Relaxed structures from a DFT study of a free-standing (111) film of 3 cation layers cut from monoclinic (P21/c) ZrO2; with 4 × (O replaced by 2 F) on each face per 49 Å² cell

They can include metastable forms, forms that only their symmetry keeps from distorting, and reference structures, such as a clean host or a free molecule. Many lattices were held, and may come from another functional. Learned potentials proposed many of the starting structures, and made any amorphous part.

A film (16 F, 16 O and 12 Zr atoms), relaxed in r2SCAN+rVV10:
44
Lattice="7.3283 0 0 -3.1496 6.743 0 0 0 23.5" pbc="T T F"
F 4.723 0.762 6.993
F 1.713 1.926 7.036
F 3.986 4.328 7.341
F -1.006 5.866 7.681
F 1.597 5.23 8.092
F -0.122 0.286 8.227
F -0.975 2.7 8.186
Zr 1.751 0.987 8.682
Zr 5.217 0.67 8.83
F 3.642 2.122 8.765
Zr -0.247 4.413 8.99
Zr 3.28 4.232 9.103
O 1.393 3.107 9.445
O 0.147 6.614 9.729
O 5.222 4.49 9.795
O 2.857 5.935 10.152
O 5.671 1.738 10.564
O 1.107 0.894 10.75
O 3.361 3.272 11.1
O -0.073 4.33 11.15
Zr 1.437 2.868 11.647
Zr 5.296 3.428 11.699
Zr -0.463 6.435 11.801
Zr 6.547 0.253 11.853
O -2.422 5.533 12.35
O 1.473 6.591 12.4
O -0.453 2.227 12.75
O 2.312 1.383 12.936
O 1.977 3.929 13.348
O -0.388 5.373 13.705
O 4.686 3.25 13.772
O 6.59 0.014 14.055
Zr 1.553 5.631 14.397
Zr -2.248 5.451 14.51
F 4.34 0.999 14.735
Zr 2.765 2.451 14.67
Zr 6.231 2.134 14.818
F 1.63 0.421 15.314
F 0.776 2.835 15.271
F 3.236 4.634 15.409
F -1.489 3.998 15.82
F 0.847 5.537 16.159
F 6.27 1.196 16.464
F 3.26 2.358 16.507

A film (16 F, 16 O and 12 Zr atoms), relaxed in r2SCAN+rVV10:
44
Lattice="7.3283 0 0 -3.1496 6.743 0 0 0 23.6" pbc="T T F"
F 4.589 0.777 7.022
F 1.7 2.01 7.068
F 3.983 4.31 7.359
F -1.023 5.874 7.699
F 1.594 5.244 8.096
F -0.124 0.314 8.165
F -0.997 2.677 8.217
Zr 1.743 1.009 8.68
Zr 5.239 0.698 8.816
F 3.627 2.13 8.83
Zr -0.253 4.415 9.01
Zr 3.26 4.239 9.117
O 1.378 3.139 9.478
O 0.144 6.608 9.726
O 5.22 4.479 9.806
O 2.894 5.972 10.12
O 5.604 1.716 10.594
O 1.093 0.918 10.72
O 3.333 3.338 11.144
O -0.09 4.335 11.19
Zr 1.436 2.899 11.736
Zr 5.283 3.428 11.72
Zr -0.439 6.46 11.728
Zr 6.55 0.251 11.856
O -2.312 5.561 12.378
O 1.482 6.463 12.386
O -0.517 2.203 12.759
O 2.298 1.338 12.906
O 1.966 3.909 13.467
F -0.328 5.246 13.732
O 4.67 3.355 13.778
O 3.505 6.705 14.04
Zr -2.325 5.367 14.545
Zr 1.646 5.72 14.516
O 4.374 0.988 14.7
Zr 2.8 2.324 14.718
Zr 6.127 2.041 14.876
F 0.784 2.505 15.233
F 1.79 0.193 15.316
F 3.294 4.742 15.555
F -1.453 3.931 15.833
F 0.804 5.285 16.155
F 6.322 1.035 16.495
F 3.194 2.412 16.578
